Relaxed structures from a DFT study of these cases:
- Zr in place of one Si atom in the top plane of the Si-terminated NiSi2(111) surface
- Zr in place of one Si atom 1.4 Å below the Si-terminated NiSi2(111) surface
- Zr in place of one Si atom 3.0 Å below the Si-terminated NiSi2(111) surface
- Zr in place of one Si atom 4.6 Å below the Si-terminated NiSi2(111) surface

They can include metastable forms, forms that only their symmetry keeps from distorting, and reference structures, such as a clean host or a free molecule. Many lattices were held, and may come from another functional. Learned potentials proposed many of the starting structures, and made any amorphous part.

A slab (16 Ni, 31 Si and 1 Zr atoms), relaxed in rev-vdW-DF2 with the first 16 atoms held:
48
Lattice="7.6835 0 0 -3.8417 6.6541 0 0 0 24.5" pbc="T T F"
Si 0 2.218 5.5
Si 3.842 2.218 5.5
Si -1.921 5.545 5.5
Si 1.921 5.545 5.5
Ni 1.921 1.109 6.284
Ni 5.763 1.109 6.284
Ni 0 4.436 6.284
Ni 3.842 4.436 6.284
Si 0 0 7.068
Si 3.842 0 7.068
Si -1.921 3.327 7.068
Si 1.921 3.327 7.068
Si 1.921 1.109 8.637
Si 5.763 1.109 8.637
Si 0 4.436 8.637
Si 3.842 4.436 8.637
Ni 0 0 9.417
Ni -1.916 3.33 9.421
Ni 1.916 3.33 9.421
Ni 0 6.648 9.421
Si 0 2.215 10.23
Si 3.842 2.218 10.207
Si -1.924 5.547 10.23
Si 1.924 5.547 10.23
Si 0 0 11.789
Si -1.915 3.331 11.778
Si 1.915 3.331 11.778
Si 0 6.648 11.778
Ni 3.842 2.218 12.529
Ni 0 2.212 12.588
Ni -1.926 5.549 12.588
Ni 1.926 5.549 12.588
Si 0 4.436 13.34
Si 1.934 1.117 13.358
Si 5.749 1.117 13.358
Si 3.842 4.421 13.358
Si 3.841 2.219 14.92
Si 0 2.198 14.971
Si -1.939 5.556 14.971
Si 1.938 5.556 14.971
Ni 0 4.437 15.614
Ni 1.942 1.122 15.686
Ni 5.74 1.123 15.686
Ni 3.841 4.411 15.686
Si -1.904 3.338 16.436
Si 1.903 3.337 16.436
Si 0 6.635 16.436
Zr -0.001 0.001 16.836

A slab (16 Ni, 31 Si and 1 Zr atoms), relaxed in rev-vdW-DF2 with the first 16 atoms held:
48
Lattice="7.6835 0 0 -3.8417 6.6541 0 0 0 24.5" pbc="T T F"
Si 0 2.218 5.5
Si 3.842 2.218 5.5
Si -1.921 5.545 5.5
Si 1.921 5.545 5.5
Ni 1.921 1.109 6.284
Ni 5.763 1.109 6.284
Ni 0 4.436 6.284
Ni 3.842 4.436 6.284
Si 0 0 7.068
Si 3.842 0 7.068
Si -1.921 3.327 7.068
Si 1.921 3.327 7.068
Si 1.921 1.109 8.637
Si 5.763 1.109 8.637
Si 0 4.436 8.637
Si 3.842 4.436 8.637
Ni 7.681 0.001 9.436
Ni -1.916 3.328 9.408
Ni 1.921 3.327 9.425
Ni 0.002 6.649 9.408
Si -0.001 2.222 10.241
Si 3.85 2.213 10.21
Si -1.916 5.542 10.212
Si 1.917 5.544 10.241
Si 7.669 0.008 11.808
Si -1.9 3.322 11.777
Si 1.931 3.321 11.792
Si 0.014 6.638 11.777
Ni 3.881 2.195 12.531
Ni -1.916 5.542 12.537
Ni 0.007 2.233 12.593
Ni 1.912 5.531 12.593
Si 1.938 1.136 13.34
Si 3.827 4.408 13.34
Si 5.797 1.089 13.401
Si 0.014 4.428 13.436
Si -1.949 5.561 14.804
Si 3.835 2.222 14.917
Si -0.026 2.202 15.058
Si 1.922 5.575 15.058
Ni 1.95 1.136 15.63
Ni 3.832 4.397 15.63
Ni 5.703 1.143 15.685
Ni -0.063 4.472 15.724
Si 1.905 3.336 16.435
Si 3.907 0.045 16.565
Si 5.756 3.248 16.566
Zr -2.286 5.756 17.307

A slab (16 Ni, 31 Si and 1 Zr atoms), relaxed in rev-vdW-DF2 with the first 16 atoms held:
48
Lattice="7.6835 0 0 -3.8417 6.6541 0 0 0 24.5" pbc="T T F"
Si 0 2.218 5.5
Si 3.842 2.218 5.5
Si -1.921 5.545 5.5
Si 1.921 5.545 5.5
Ni 1.921 1.109 6.284
Ni 5.763 1.109 6.284
Ni 0 4.436 6.284
Ni 3.842 4.436 6.284
Si 0 0 7.068
Si 3.842 0 7.068
Si -1.921 3.327 7.068
Si 1.921 3.327 7.068
Si 1.921 1.109 8.637
Si 5.763 1.109 8.637
Si 0 4.436 8.637
Si 3.842 4.436 8.637
Ni 3.826 0.005 9.418
Ni -1.909 3.314 9.433
Ni 1.932 3.343 9.42
Ni 3.837 6.639 9.404
Si 0.027 2.199 10.203
Si -1.935 5.529 10.23
Si 1.907 5.564 10.248
Si 3.847 2.229 10.252
Si 3.791 0.032 11.773
Si -1.871 3.284 11.807
Si 1.948 3.387 11.791
Si 3.818 6.618 11.777
Ni 0.099 2.168 12.502
Ni 3.865 2.29 12.604
Ni -1.979 5.474 12.562
Ni 1.82 5.653 12.579
Si 2.067 1.02 13.354
Si 5.813 1.188 13.438
Si 0.016 4.398 13.366
Si 3.653 4.505 13.437
Si 0.351 1.97 14.788
Si -1.95 5.342 14.885
Si 3.965 2.153 15.094
Zr 1.43 5.873 15.464
Ni -0.212 3.924 15.622
Ni 2.165 0.828 15.721
Ni 3.688 4.46 15.676
Ni 6.102 1.644 15.764
Si 1.929 3.165 16.33
Si 0.093 0.003 16.394
Si 5.514 3.626 16.801
Si -0.838 5.744 17.145

A slab (16 Ni, 31 Si and 1 Zr atoms), relaxed in rev-vdW-DF2 with the first 16 atoms held:
48
Lattice="7.6835 0 0 -3.8417 6.6541 0 0 0 24.5" pbc="T T F"
Si 0 2.218 5.5
Si 3.842 2.218 5.5
Si -1.921 5.545 5.5
Si 1.921 5.545 5.5
Ni 1.921 1.109 6.284
Ni 5.763 1.109 6.284
Ni 0 4.436 6.284
Ni 3.842 4.436 6.284
Si 0 0 7.068
Si 3.842 0 7.068
Si -1.921 3.327 7.068
Si 1.921 3.327 7.068
Si 1.921 1.109 8.637
Si 5.763 1.109 8.637
Si 0 4.436 8.637
Si 3.842 4.436 8.637
Ni 0.007 0.004 9.406
Ni 3.834 0.004 9.406
Ni 1.921 3.319 9.406
Ni -1.921 3.327 9.458
Si 0.008 2.213 10.247
Si 3.833 2.213 10.247
Si 1.921 5.545 10.198
Si -1.921 5.555 10.247
Si 0.007 0.004 11.775
Si 3.835 0.004 11.774
Si -1.921 3.327 11.827
Si 1.921 3.32 11.775
Ni 1.92 5.546 12.492
Ni 0.007 2.215 12.603
Ni 3.835 2.214 12.603
Ni -1.921 5.553 12.603
Si 1.921 1.109 13.419
Si 5.763 1.114 13.377
Si -0.003 4.434 13.377
Si 3.845 4.434 13.377
Si 0.003 2.217 15
Si 3.841 2.216 15
Si -1.92 5.547 15
Zr 1.921 5.547 15.075
Ni 1.922 1.109 15.787
Ni 5.764 1.223 15.773
Ni -0.096 4.379 15.772
Ni 3.939 4.38 15.771
Si 0.074 0.042 16.474
Si 3.769 0.043 16.476
Si 1.922 3.243 16.472
Si -1.921 3.329 16.613

A slab (16 Ni, 31 Si and 1 Zr atoms), relaxed in rev-vdW-DF2 with the first 16 atoms held:
48
Lattice="7.6835 0 0 -3.8417 6.6541 0 0 0 24.5" pbc="T T F"
Si 0 2.218 5.5
Si 3.842 2.218 5.5
Si -1.921 5.545 5.5
Si 1.921 5.545 5.5
Ni 1.921 1.109 6.284
Ni 5.763 1.109 6.284
Ni 0 4.436 6.284
Ni 3.842 4.436 6.284
Si 0 0 7.068
Si 3.842 0 7.068
Si -1.921 3.327 7.068
Si 1.921 3.327 7.068
Si 1.921 1.109 8.637
Si 5.763 1.109 8.637
Si 0 4.436 8.637
Si 3.842 4.436 8.637
Ni 0 0 9.373
Ni 3.842 0.008 9.438
Ni 1.927 3.323 9.438
Ni 5.756 3.323 9.438
Si 0 2.2 10.234
Si -1.936 5.554 10.234
Si 1.936 5.554 10.234
Si 3.842 2.218 10.266
Si 0 0 11.728
Si 3.842 0.005 11.796
Si 1.926 3.325 11.796
Si 5.758 3.325 11.796
Ni 0 2.131 12.577
Ni 3.842 2.218 12.603
Ni -1.996 5.589 12.577
Ni 1.997 5.589 12.577
Si 1.923 1.11 13.391
Si 5.761 1.11 13.391
Si 3.842 4.434 13.391
Zr 0.001 4.436 13.52
Si 0.001 2.156 15.043
Si 3.843 2.218 14.985
Si -1.974 5.576 15.043
Si 1.975 5.576 15.043
Ni 1.928 1.113 15.737
Ni 5.757 1.113 15.737
Ni 3.842 4.428 15.737
Ni 0 4.436 15.962
Si 0.001 0 16.504
Si 3.843 0.023 16.463
Si 1.941 3.315 16.463
Si 5.743 3.315 16.463

A slab (16 Ni, 31 Si and 1 Zr atoms), relaxed in rev-vdW-DF2 with the first 16 atoms held:
48
Lattice="7.6835 0 0 -3.8417 6.6541 0 0 0 24.5" pbc="T T F"
Si 0 2.218 5.5
Si 3.842 2.218 5.5
Si -1.921 5.545 5.5
Si 1.921 5.545 5.5
Ni 1.921 1.109 6.284
Ni 5.763 1.109 6.284
Ni 0 4.436 6.284
Ni 3.842 4.436 6.284
Si 0 0 7.068
Si 3.842 0 7.068
Si -1.921 3.327 7.068
Si 1.921 3.327 7.068
Si 1.921 1.109 8.637
Si 5.763 1.109 8.637
Si 0 4.436 8.637
Si 3.842 4.436 8.637
Ni 0 0 9.372
Ni -1.92 3.328 9.435
Ni 1.92 3.328 9.435
Ni 0 6.653 9.435
Si 3.842 2.218 10.28
Si 0 2.256 10.261
Si -1.888 5.526 10.261
Si 1.888 5.526 10.261
Si 3.842 -0.001 11.833
Si -1.92 3.327 11.833
Si 1.92 3.327 11.833
Zr 0 0 11.874
Ni 3.842 2.218 12.644
Ni 0 2.329 12.723
Ni -1.825 5.49 12.723
Ni 1.825 5.49 12.722
Si 1.953 1.128 13.467
Si 5.73 1.128 13.467
Si 3.842 4.398 13.467
Si 0 4.436 13.628
Si 3.842 2.218 15.025
Si 0 2.256 15.097
Si -1.888 5.526 15.097
Si 1.888 5.526 15.097
Ni 1.936 1.118 15.777
Ni 5.747 1.118 15.777
Ni 3.842 4.418 15.777
Ni 0 4.436 15.983
Si 0 0 16.484
Si 3.842 0.026 16.552
Si 1.943 3.314 16.552
Si 5.74 3.314 16.552
